Relaxed structures: Cmc21 K2S3(010) on I-4 Cu2ZnSnS4(001)

1 cell of K2S3(010) on 2 of Cu2ZnSnS4(001), with [001] along [110]; the film is strained by +4.9% and +3.9% in the plane and −3.1% along its normal. The learned potential PET-MAD placed the film on the substrate, for up to three pairs of terminations. DFT then relaxed up to 6 Å on each side of the interface, with the rest of the substrate held and the rest of the film rigid, and the same atoms of each slab alone.

The interface (20 Cu, 16 K, 64 S, 10 Sn and 10 Zn atoms), relaxed in r2SCAN+rVV10:
120
Lattice="5.3958 5.3958 0 -5.3958 5.3958 0 0 0 60.48" pbc="T T F"
Sn -2.011 4.812 7.677
Cu -0.123 2.827 8.596
S 1.45 4.235 8.795
S 3.944 6.588 8.796
S -4.053 4.078 8.897
S -1.204 6.821 8.878
Zn 2.673 2.724 9.967
Cu 0.039 0.102 10.068
Cu -0.026 5.345 10.129
Zn 2.616 7.963 10.052
S 4.023 4.155 11.412
S -1.45 4.073 11.482
S 1.371 6.588 11.502
S -3.949 6.685 11.467
Sn 0.007 2.693 12.809
Cu 2.738 5.356 12.845
Sn -0.009 8.102 12.793
Cu -2.689 5.389 12.851
S -3.968 4.091 14.243
S 1.427 4.091 14.243
S -1.427 6.701 14.243
S 3.968 6.701 14.243
Zn 0 0 15.543
Cu -2.698 2.698 15.543
Cu 2.698 2.698 15.543
Zn 0 5.396 15.543
S 1.305 1.427 16.843
S -1.305 3.968 16.843
S 1.305 6.823 16.843
S -1.305 9.364 16.843
Cu 0 2.698 18.235
Sn -2.698 5.396 18.235
Sn 2.698 5.396 18.235
Cu 0 8.094 18.235
S -1.27 1.393 19.627
S 1.27 4.003 19.627
S -1.27 6.789 19.627
S 1.27 9.399 19.627
Cu 0 0 20.927
Zn -2.698 2.698 20.927
Zn 2.698 2.698 20.927
Cu 0 5.396 20.927
S -1.393 4.125 22.227
S 4.003 4.125 22.227
S -4.003 6.666 22.227
S 1.393 6.666 22.227
Sn 0 2.698 23.62
Cu -2.698 5.396 23.62
Cu 2.698 5.396 23.62
Sn 0 8.094 23.62
S -3.968 4.091 25.012
S 1.427 4.091 25.012
S -1.427 6.701 25.012
S 3.968 6.701 25.012
Zn 0 0 26.312
Cu -2.698 2.698 26.312
Cu 2.698 2.698 26.312
Zn 0 5.396 26.312
S 1.305 1.427 27.612
S -1.305 3.968 27.612
S 1.305 6.823 27.612
S -1.305 9.364 27.612
Cu 0.007 2.704 28.975
Sn -2.647 5.446 29.019
Sn 2.682 5.375 29.008
Cu -0.082 8.01 29.006
S -1.327 1.465 30.341
S 1.162 9.477 30.273
S 1.271 3.956 30.39
S -1.217 6.745 30.541
Zn 2.501 8.227 31.584
Cu -0.001 0.08 31.664
Zn 2.692 2.751 31.782
Cu 0.13 5.345 31.84
S -1.321 3.853 33.028
S -3.989 6.658 33.127
S 1.539 6.733 33.092
S -1.26 9.45 33.076
Sn 4.055 6.582 33.603
Cu -3.103 4.74 33.975
K 1.332 3.937 34.861
K -0.914 7.105 34.948
S -4.012 4.305 35.972
S 4.188 6.446 36.132
S -4.585 6.192 36.6
S 0.907 6.107 37.397
S 1.317 4.123 37.921
S -1.06 6.584 37.951
K -1.889 3.43 38.233
K -0.838 9.729 38.697
K -3.483 7.154 40.054
K 0.785 6 40.389
S -1.359 1.473 40.927
S -3.692 3.881 40.923
S -1.684 3.494 41.37
S -1.685 8.889 42.137
S 1.703 3.883 42.581
S -1.359 6.87 42.579
K -4.609 6.001 43.117
K 1.978 7.184 43.501
K -0.718 4.484 44.786
K -1.913 8.698 45.172
S -0.994 1.184 45.707
S -4.057 4.171 45.711
S -4.382 6.192 46.154
S 1.013 6.191 46.92
S 1.339 4.172 47.363
S -0.995 6.581 47.365
K -1.911 3.303 47.901
K -0.719 9.882 48.285
K -3.354 7.237 49.506
K 0.722 5.914 49.912
S -1.313 1.496 50.538
S -3.714 3.888 50.536
S -1.697 3.512 50.987
S -1.67 8.931 51.709
S -1.313 6.918 52.143
S 1.716 3.889 52.155
K -4.398 6.197 52.618
K 1.817 7.02 52.807

The strained slab of Cmc21 K2S3(010) alone (16 K and 24 S atoms), relaxed in r2SCAN+rVV10:
40
Lattice="5.3958 5.3958 0 -5.3958 5.3958 0 0 0 30.72" pbc="T T F"
K -0.857 4.335 6.698
K -1.679 8.907 6.857
S -0.963 1.191 7.348
S -3.998 4.225 7.355
S -4.333 6.252 7.767
S 1.043 6.235 8.537
S 1.399 4.206 8.967
S -0.986 6.59 8.967
K -1.962 3.218 9.577
K -0.626 9.948 9.954
K -3.392 7.202 11.17
K 0.798 5.998 11.604
S -1.346 1.471 12.143
S -3.679 3.879 12.139
S -1.671 3.492 12.586
S -1.672 8.887 13.352
S 1.716 3.881 13.796
S -1.346 6.868 13.794
K -4.596 5.999 14.333
K 1.991 7.182 14.716
K -0.705 4.482 16.001
K -1.9 8.696 16.387
S -0.981 1.182 16.922
S -4.044 4.169 16.926
S -4.369 6.19 17.369
S 1.026 6.189 18.136
S 1.352 4.17 18.578
S -0.982 6.579 18.58
K -1.898 3.301 19.116
K -0.706 9.88 19.5
K -3.341 7.235 20.721
K 0.735 5.912 21.127
S -1.3 1.494 21.753
S -3.701 3.886 21.751
S -1.684 3.51 22.202
S -1.657 8.929 22.924
S 1.729 3.887 23.37
S -1.3 6.916 23.358
K -4.385 6.195 23.833
K 1.831 7.018 24.022

The interface (20 Cu, 16 K, 64 S, 10 Sn and 10 Zn atoms), relaxed in r2SCAN+rVV10:
120
Lattice="5.3958 5.3958 0 -5.3958 5.3958 0 0 0 60.48" pbc="T T F"
Cu 2.668 2.717 7.838
Zn 0.033 10.752 8.01
S -1.291 3.991 8.398
S 1.276 6.786 8.393
S 1.306 1.464 8.793
S -1.312 9.31 8.789
Cu -0.228 2.874 10.01
Sn -2.445 5.202 9.985
Sn 2.458 5.595 9.976
Cu 0.237 7.917 10.007
S -1.304 1.371 11.382
S 1.247 4.002 11.379
S -1.238 6.794 11.385
S 1.303 9.428 11.378
Zn -2.701 2.701 12.688
Zn 2.698 2.699 12.659
Cu 0.001 5.392 12.702
Cu 5.391 5.397 12.671
S -1.393 4.125 13.978
S 4.003 4.125 13.978
S -4.003 6.666 13.978
S 1.393 6.666 13.978
Sn 0 2.698 15.371
Cu -2.698 5.396 15.371
Cu 2.698 5.396 15.371
Sn 0 8.094 15.371
S -3.968 4.091 16.763
S 1.427 4.091 16.763
S -1.427 6.701 16.763
S 3.968 6.701 16.763
Zn 0 0 18.063
Cu -2.698 2.698 18.063
Cu 2.698 2.698 18.063
Zn 0 5.396 18.063
S 1.305 1.427 19.363
S -1.305 3.968 19.363
S 1.305 6.823 19.363
S -1.305 9.364 19.363
Cu 0 2.698 20.755
Sn -2.698 5.396 20.755
Sn 2.698 5.396 20.755
Cu 0 8.094 20.755
S -1.27 1.393 22.147
S 1.27 4.003 22.147
S -1.27 6.789 22.147
S 1.27 9.399 22.147
Cu 0 0 23.447
Zn -2.698 2.698 23.447
Zn 2.698 2.698 23.447
Cu 0 5.396 23.447
S -1.393 4.125 24.747
S 4.003 4.125 24.747
S -4.003 6.666 24.747
S 1.393 6.666 24.747
Sn 0 2.698 26.14
Cu -2.698 5.396 26.14
Cu 2.698 5.396 26.14
Sn 0 8.094 26.14
S -3.968 4.091 27.532
S 1.427 4.091 27.532
S -1.427 6.701 27.532
S 3.968 6.701 27.532
Cu 2.695 2.696 28.83
Zn 0.003 5.395 28.829
Zn 5.393 5.396 28.837
Cu 2.693 8.089 28.83
S 1.289 1.443 30.13
S -1.289 3.944 30.128
S 1.298 6.832 30.14
S -1.303 9.349 30.129
Sn 2.637 5.331 31.509
Sn -2.628 5.45 31.477
Cu -0.012 8.07 31.547
Cu -0.002 2.706 31.566
S -1.294 1.337 32.92
S 1.22 9.519 32.861
S 1.319 3.934 32.979
S -1.357 6.871 32.952
Cu 0.049 5.47 33.947
Zn 2.614 8.111 33.903
K -3.83 6.572 34.835
K 3.539 4.538 35.213
S 0.219 5.721 36.158
S 2.492 8.099 36.185
S 0.445 7.765 36.489
S 0.342 2.456 37.299
S 0.013 0.404 37.597
S 2.391 2.764 37.628
K -2.143 5.024 38.155
K 2.218 5.976 38.643
K -0.539 8.748 39.842
K 0.615 2.179 40.246
S -2.662 3.098 40.781
S -0.253 5.43 40.785
S -2.274 5.105 41.228
S 3.123 5.105 41.994
S 2.732 3.096 42.438
S 5.142 5.43 42.436
K 0.614 7.576 42.975
K -0.568 3.372 43.359
K -3.264 6.072 44.643
K 3.313 4.877 45.03
S 0.036 5.795 45.565
S 2.445 8.128 45.569
S 0.424 7.803 46.012
S 0.425 2.407 46.778
S 0.035 0.398 47.222
S 2.444 2.732 47.22
K -2.084 4.878 47.759
K 2.13 6.07 48.142
K -0.622 8.831 49.364
K 0.701 2.115 49.769
S -2.668 3.076 50.393
S -0.276 5.476 50.396
S -2.292 5.092 50.844
S 3.08 5.119 51.567
S 2.726 3.109 52.012
S 5.093 5.476 52.001
K 0.419 7.787 52.475
K -0.405 3.211 52.664

The interface (20 Cu, 16 K, 64 S, 10 Sn and 10 Zn atoms), relaxed in r2SCAN+rVV10:
120
Lattice="5.3958 5.3958 0 -5.3958 5.3958 0 0 0 60.48" pbc="T T F"
Cu 2.668 2.717 7.284
Zn 0.033 10.752 7.456
S -1.291 3.991 7.844
S 1.276 6.786 7.839
S 1.306 1.464 8.239
S -1.312 9.31 8.235
Sn -2.445 5.202 9.431
Sn 2.458 5.595 9.422
Cu -0.228 2.874 9.456
Cu 0.237 7.917 9.453
S -1.304 1.371 10.827
S 1.247 4.002 10.825
S -1.238 6.794 10.831
S 1.303 9.428 10.823
Zn -2.701 2.701 12.134
Zn 2.698 2.699 12.105
Cu 0.001 5.392 12.148
Cu 5.391 5.397 12.117
S -1.393 4.125 13.424
S 4.003 4.125 13.424
S -4.003 6.666 13.424
S 1.393 6.666 13.424
Sn 0 2.698 14.816
Cu -2.698 5.396 14.816
Cu 2.698 5.396 14.816
Sn 0 8.094 14.816
S -3.968 4.091 16.209
S 1.427 4.091 16.209
S -1.427 6.701 16.209
S 3.968 6.701 16.209
Zn 0 0 17.509
Cu -2.698 2.698 17.509
Cu 2.698 2.698 17.509
Zn 0 5.396 17.509
S 1.305 1.427 18.809
S -1.305 3.968 18.809
S 1.305 6.823 18.809
S -1.305 9.364 18.809
Cu 0 2.698 20.201
Sn -2.698 5.396 20.201
Sn 2.698 5.396 20.201
Cu 0 8.094 20.201
S -1.27 1.393 21.593
S 1.27 4.003 21.593
S -1.27 6.789 21.593
S 1.27 9.399 21.593
Cu 0 0 22.893
Zn -2.698 2.698 22.893
Zn 2.698 2.698 22.893
Cu 0 5.396 22.893
S -1.393 4.125 24.193
S 4.003 4.125 24.193
S -4.003 6.666 24.193
S 1.393 6.666 24.193
Sn 0 2.698 25.585
Cu -2.698 5.396 25.585
Cu 2.698 5.396 25.585
Sn 0 8.094 25.585
S -3.968 4.091 26.978
S 1.427 4.091 26.978
S -1.427 6.701 26.978
S 3.968 6.701 26.978
Cu 2.696 2.701 28.268
Zn 0.021 5.394 28.286
Zn 5.38 5.404 28.281
Cu 2.695 8.085 28.282
S 1.23 1.501 29.559
S -1.259 3.922 29.577
S 1.353 6.789 29.609
S -1.327 9.365 29.569
Sn -2.65 5.478 30.802
Cu 0.01 8.071 30.906
Cu -0.009 2.728 31.128
Sn 2.659 5.298 31.059
S -4.194 4.196 32.172
S -1.404 6.891 32.257
S -1.291 1.324 32.505
S 1.331 3.93 32.584
Zn -2.77 2.838 33.215
Cu -0.095 5.413 33.319
K -3.648 6.442 34.411
S 0.023 8.117 35.042
S -0.384 6.124 35.469
S 2.054 8.463 35.456
K 2.791 5.216 35.59
K -1.094 3.829 37.655
K 0.005 8.048 38.036
S 2.18 3.52 38.299
S 4.548 5.91 38.276
S 2.545 5.534 38.766
S -2.85 5.548 39.659
S -3.23 3.532 40.109
S -0.82 5.866 40.107
K 0.048 2.616 40.645
K -1.134 9.203 41.029
K 1.566 6.507 42.314
K -2.649 5.312 42.7
S -0.53 0.835 43.235
S 1.878 3.168 43.239
S -0.142 2.843 43.682
S -0.142 8.238 44.448
S -0.532 6.23 44.893
S 1.878 8.564 44.891
K 2.746 5.314 45.429
K -3.832 6.505 45.813
K -1.132 3.809 47.098
K 0.049 8.01 47.484
S 2.168 3.533 48.019
S 4.576 5.866 48.023
S 2.555 5.539 48.461
S -2.844 5.515 49.297
S -3.236 3.515 49.792
S -0.844 5.912 49.795
K 0.033 2.636 50.17
K -1.114 9.174 50.502
K 1.843 6.221 51.67
K -2.796 5.465 52.413
S 1.9 3.187 52.648
S -0.519 0.765 52.653
S -0.05 2.715 53.204

The strained slab of Cmc21 K2S3(010) alone (16 K and 24 S atoms), relaxed in r2SCAN+rVV10:
40
Lattice="5.3958 5.3958 0 -5.3958 5.3958 0 0 0 32" pbc="T T F"
S -0.003 8.062 6.815
S -0.524 6.144 7.477
S 1.916 8.57 7.484
K 2.565 5.484 7.627
K -3.587 6.236 8.321
K -1.125 3.786 9.528
K -0.003 8.053 9.862
S 2.167 3.51 10.295
S 4.541 5.895 10.289
S 2.536 5.518 10.769
S -2.849 5.534 11.601
S -3.236 3.524 12.043
S -0.827 5.858 12.041
K 0.042 2.608 12.579
K -1.141 9.196 12.963
K 1.559 6.499 14.248
K -2.656 5.304 14.634
S -0.536 0.828 15.169
S 1.872 3.16 15.173
S -0.149 2.835 15.616
S -0.148 8.23 16.382
S -0.538 6.222 16.827
S 1.871 8.556 16.825
K 2.74 5.306 17.363
K -3.839 6.498 17.747
K -1.139 3.802 19.032
K 0.042 8.002 19.418
S 2.161 3.525 19.953
S 4.57 5.858 19.957
S 2.549 5.531 20.395
S -2.85 5.507 21.231
S -3.243 3.508 21.726
S -0.85 5.904 21.73
K 0.027 2.628 22.104
K -1.12 9.167 22.436
K 1.836 6.213 23.604
K -2.802 5.458 24.347
S -0.525 0.757 24.587
S 1.894 3.179 24.581
S -0.056 2.707 25.138
